Relaxed structures: ZrRuI6

In ZrRuI6, one Zr atom in 6 was replaced by Sc, Ti or Y. All runs used one cell of 48 atoms, in which the atoms and the lattice relaxed.

ZrRuI6 (P31m), relaxed in r2SCAN+D3(BJ) (our DFT code):
{"group": "P31m", "cell": {"a": 7.195, "c": 6.499}, "sites": [["I", "3c", 0, 0.3065, 0.2874], ["I", "3c", 0, 0.676, 0.7566], ["Ru", "1a", 0, 0, 0.5378], ["Zr", "1a", 0, 0, 0.9974]]}

ZrRuI6 (P31m), relaxed in rVV10 (our DFT code):
{"group": "P31m", "cell": {"a": 7.133, "c": 6.542}, "sites": [["I", "3c", 0, 0.3138, 0.2863], ["I", "3c", 0, 0.6666, 0.758], ["Ru", "1a", 0, 0, 0.5389], ["Zr", "1a", 0, 0, 0.9953]]}

ZrRuI6 (P31m), relaxed in HSE06+D3(BJ) (VASP):
{"group": "P31m", "cell": {"a": 6.94, "c": 6.385}, "sites": [["I", "3c", 0, 0.3199, 0.2866], ["I", "3c", 0, 0.6713, 0.756], ["Ru", "1a", 0, 0, 0.5295], ["Zr", "1a", 0, 0, 0.0093]]}

Sc substituting for Zr in ZrRuI6 (P31m), 1 in 6, spin-polarized, relaxed in r2SCAN+D3(BJ) (our DFT code):
{"group": "R3m", "cell": {"a": 12.43, "c": 39.09}, "sites": [["I", "9b", 0.1025, 0.2051, 0.2153], ["I", "9b", 0.1031, 0.2062, 0.0495], ["I", "9b", 0.1037, 0.2074, 0.3812], ["I", "9b", 0.1069, 0.2138, 0.5471], ["I", "9b", 0.108, 0.2159, 0.7134], ["I", "9b", 0.1082, 0.2164, 0.88], ["I", "9b", 0.2048, 0.1024, 0.7916], ["I", "9b", 0.2058, 0.1029, 0.6254], ["I", "9b", 0.2061, 0.103, 0.9577], ["I", "9b", 0.2104, 0.1052, 0.4599], ["I", "9b", 0.2155, 0.1077, 0.2935], ["I", "9b", 0.2164, 0.1082, 0.127], ["Ru", "3a", 0, 0, 0.0906], ["Ru", "3a", 0, 0, 0.2568], ["Ru", "3a", 0, 0, 0.4212], ["Ru", "3a", 0, 0, 0.5844], ["Ru", "3a", 0, 0, 0.75], ["Ru", "3a", 0, 0, 0.9165], ["Sc", "3a", 0, 0, 0.0036], ["Zr", "3a", 0, 0, 0.1671], ["Zr", "3a", 0, 0, 0.3343], ["Zr", "3a", 0, 0, 0.5048], ["Zr", "3a", 0, 0, 0.6731], ["Zr", "3a", 0, 0, 0.84]]}

Sc substituting for Zr in ZrRuI6 (P31m), 1 in 6, spin-polarized, relaxed in rVV10 (our DFT code):
{"group": "R3m", "cell": {"a": 12.326, "c": 39.331}, "sites": [["I", "9b", 0.105, 0.2099, 0.2151], ["I", "9b", 0.1057, 0.2114, 0.0491], ["I", "9b", 0.1064, 0.2128, 0.3811], ["I", "9b", 0.1095, 0.219, 0.5467], ["I", "9b", 0.1108, 0.5554, 0.5465], ["I", "9b", 0.1109, 0.2218, 0.7131], ["I", "9b", 0.2097, 0.1048, 0.7918], ["I", "9b", 0.2113, 0.1056, 0.958], ["I", "9b", 0.2113, 0.1057, 0.6255], ["I", "9b", 0.2166, 0.1083, 0.4601], ["I", "9b", 0.2213, 0.1106, 0.2939], ["I", "9b", 0.2221, 0.4442, 0.7938], ["Ru", "3a", 0, 0, 0.0906], ["Ru", "3a", 0, 0, 0.257], ["Ru", "3a", 0, 0, 0.4215], ["Ru", "3a", 0, 0, 0.5844], ["Ru", "3a", 0, 0, 0.7498], ["Ru", "3a", 0, 0, 0.9165], ["Sc", "3a", 0, 0, 0.0036], ["Zr", "3a", 0, 0, 0.1666], ["Zr", "3a", 0, 0, 0.3344], ["Zr", "3a", 0, 0, 0.5043], ["Zr", "3a", 0, 0, 0.673], ["Zr", "3a", 0, 0, 0.8404]]}

Ti substituting for Zr in ZrRuI6 (P31m), 1 in 6, relaxed in r2SCAN+D3(BJ) (our DFT code):
{"group": "R3m", "cell": {"a": 12.427, "c": 38.888}, "sites": [["I", "9b", 0.1052, 0.2104, 0.0386], ["I", "9b", 0.1083, 0.2166, 0.2069], ["I", "9b", 0.1084, 0.2168, 0.3739], ["I", "9b", 0.1085, 0.2169, 0.5407], ["I", "9b", 0.1085, 0.2169, 0.7073], ["I", "9b", 0.1087, 0.2173, 0.8743], ["I", "9b", 0.1978, 0.0989, 0.9541], ["I", "9b", 0.2045, 0.1023, 0.7857], ["I", "9b", 0.2048, 0.1024, 0.1182], ["I", "9b", 0.2049, 0.1025, 0.2853], ["I", "9b", 0.205, 0.1025, 0.6188], ["I", "9b", 0.2051, 0.1026, 0.452], ["Ru", "3a", 0, 0, 0.0762], ["Ru", "3a", 0, 0, 0.2435], ["Ru", "3a", 0, 0, 0.4103], ["Ru", "3a", 0, 0, 0.5771], ["Ru", "3a", 0, 0, 0.7437], ["Ru", "3a", 0, 0, 0.9107], ["Ti", "3a", 0, 0, 0.0016], ["Zr", "3a", 0, 0, 0.1668], ["Zr", "3a", 0, 0, 0.3337], ["Zr", "3a", 0, 0, 0.5005], ["Zr", "3a", 0, 0, 0.6672], ["Zr", "3a", 0, 0, 0.8345]]}

Ti substituting for Zr in ZrRuI6 (P31m), 1 in 6, relaxed in rVV10 (our DFT code):
{"group": "R3m", "cell": {"a": 12.322, "c": 39.168}, "sites": [["I", "9b", 0.1013, 0.2025, 0.0459], ["I", "9b", 0.1047, 0.2094, 0.2143], ["I", "9b", 0.1048, 0.2097, 0.8814], ["I", "9b", 0.105, 0.2099, 0.7144], ["I", "9b", 0.105, 0.2099, 0.381], ["I", "9b", 0.105, 0.21, 0.5478], ["I", "9b", 0.2163, 0.1081, 0.9615], ["I", "9b", 0.2217, 0.4434, 0.7928], ["I", "9b", 0.2218, 0.4435, 0.9597], ["I", "9b", 0.2218, 0.4435, 0.1262], ["I", "9b", 0.2219, 0.4437, 0.293], ["I", "9b", 0.222, 0.444, 0.4598], ["Ru", "3a", 0, 0, 0.0895], ["Ru", "3a", 0, 0, 0.2566], ["Ru", "3a", 0, 0, 0.4231], ["Ru", "3a", 0, 0, 0.5899], ["Ru", "3a", 0, 0, 0.7566], ["Ru", "3a", 0, 0, 0.9237], ["Ti", "3a", 0, 0, 0.9981], ["Zr", "3a", 0, 0, 0.1654], ["Zr", "3a", 0, 0, 0.3326], ["Zr", "3a", 0, 0, 0.4991], ["Zr", "3a", 0, 0, 0.6659], ["Zr", "3a", 0, 0, 0.8327]]}

Ti substituting for Zr in ZrRuI6 (P31m), 1 in 6, relaxed in HSE06+D3(BJ) (VASP):
{"group": "R3m", "cell": {"a": 11.988, "c": 38.207}, "sites": [["I", "9b", 0.1077, 0.2153, 0.0387], ["I", "9b", 0.1102, 0.2204, 0.374], ["I", "9b", 0.1102, 0.2204, 0.207], ["I", "9b", 0.1104, 0.2207, 0.5409], ["I", "9b", 0.1104, 0.2208, 0.7072], ["I", "9b", 0.1109, 0.2217, 0.8742], ["I", "9b", 0.2043, 0.1021, 0.9544], ["I", "9b", 0.2124, 0.1062, 0.1182], ["I", "9b", 0.2125, 0.1062, 0.7857], ["I", "9b", 0.2133, 0.1067, 0.2854], ["I", "9b", 0.2135, 0.1068, 0.4522], ["I", "9b", 0.2136, 0.1068, 0.6189], ["Ru", "3a", 0, 0, 0.0768], ["Ru", "3a", 0, 0, 0.2446], ["Ru", "3a", 0, 0, 0.4115], ["Ru", "3a", 0, 0, 0.5782], ["Ru", "3a", 0, 0, 0.7446], ["Ru", "3a", 0, 0, 0.9112], ["Ti", "3a", 0, 0, 0.0009], ["Zr", "3a", 0, 0, 0.1654], ["Zr", "3a", 0, 0, 0.3321], ["Zr", "3a", 0, 0, 0.499], ["Zr", "3a", 0, 0, 0.6655], ["Zr", "3a", 0, 0, 0.8331]]}

Y substituting for Zr in ZrRuI6 (P31m), 1 in 6, spin-polarized, relaxed in r2SCAN+D3(BJ) (our DFT code):
{"group": "R3m", "cell": {"a": 12.455, "c": 39.365}, "sites": [["I", "9b", 0.1022, 0.2045, 0.2093], ["I", "9b", 0.1026, 0.2053, 0.3747], ["I", "9b", 0.1053, 0.2105, 0.0455], ["I", "9b", 0.1054, 0.2108, 0.5398], ["I", "9b", 0.1076, 0.2153, 0.7061], ["I", "9b", 0.108, 0.2159, 0.8716], ["I", "9b", 0.2045, 0.1023, 0.7838], ["I", "9b", 0.2055, 0.1027, 0.6184], ["I", "9b", 0.2106, 0.1053, 0.9475], ["I", "9b", 0.2114, 0.1057, 0.4532], ["I", "9b", 0.2153, 0.1076, 0.287], ["I", "9b", 0.2159, 0.1079, 0.1214], ["Ru", "3a", 0, 0, 0.0853], ["Ru", "3a", 0, 0, 0.2506], ["Ru", "3a", 0, 0, 0.4153], ["Ru", "3a", 0, 0, 0.5779], ["Ru", "3a", 0, 0, 0.7425], ["Ru", "3a", 0, 0, 0.9077], ["Y", "3a", 0, 0, 0.9965], ["Zr", "3a", 0, 0, 0.1613], ["Zr", "3a", 0, 0, 0.3273], ["Zr", "3a", 0, 0, 0.4963], ["Zr", "3a", 0, 0, 0.6658], ["Zr", "3a", 0, 0, 0.8317]]}

Y substituting for Zr in ZrRuI6 (P31m), 1 in 6, spin-polarized, relaxed in rVV10 (our DFT code):
{"group": "R3m", "cell": {"a": 12.347, "c": 39.596}, "sites": [["I", "9b", 0.1047, 0.2093, 0.2089], ["I", "9b", 0.1053, 0.2106, 0.3745], ["I", "9b", 0.1081, 0.2161, 0.045], ["I", "9b", 0.1083, 0.2166, 0.5395], ["I", "9b", 0.1106, 0.2212, 0.7059], ["I", "9b", 0.1111, 0.2222, 0.8717], ["I", "9b", 0.2094, 0.1047, 0.7842], ["I", "9b", 0.2109, 0.1054, 0.6186], ["I", "9b", 0.2162, 0.1081, 0.948], ["I", "9b", 0.2171, 0.1086, 0.4535], ["I", "9b", 0.2213, 0.1106, 0.2872], ["I", "9b", 0.2222, 0.1111, 0.1213], ["Ru", "3a", 0, 0, 0.0851], ["Ru", "3a", 0, 0, 0.2507], ["Ru", "3a", 0, 0, 0.4154], ["Ru", "3a", 0, 0, 0.5778], ["Ru", "3a", 0, 0, 0.7424], ["Ru", "3a", 0, 0, 0.9079], ["Y", "3a", 0, 0, 0.9965], ["Zr", "3a", 0, 0, 0.1606], ["Zr", "3a", 0, 0, 0.3271], ["Zr", "3a", 0, 0, 0.4963], ["Zr", "3a", 0, 0, 0.6659], ["Zr", "3a", 0, 0, 0.8324]]}
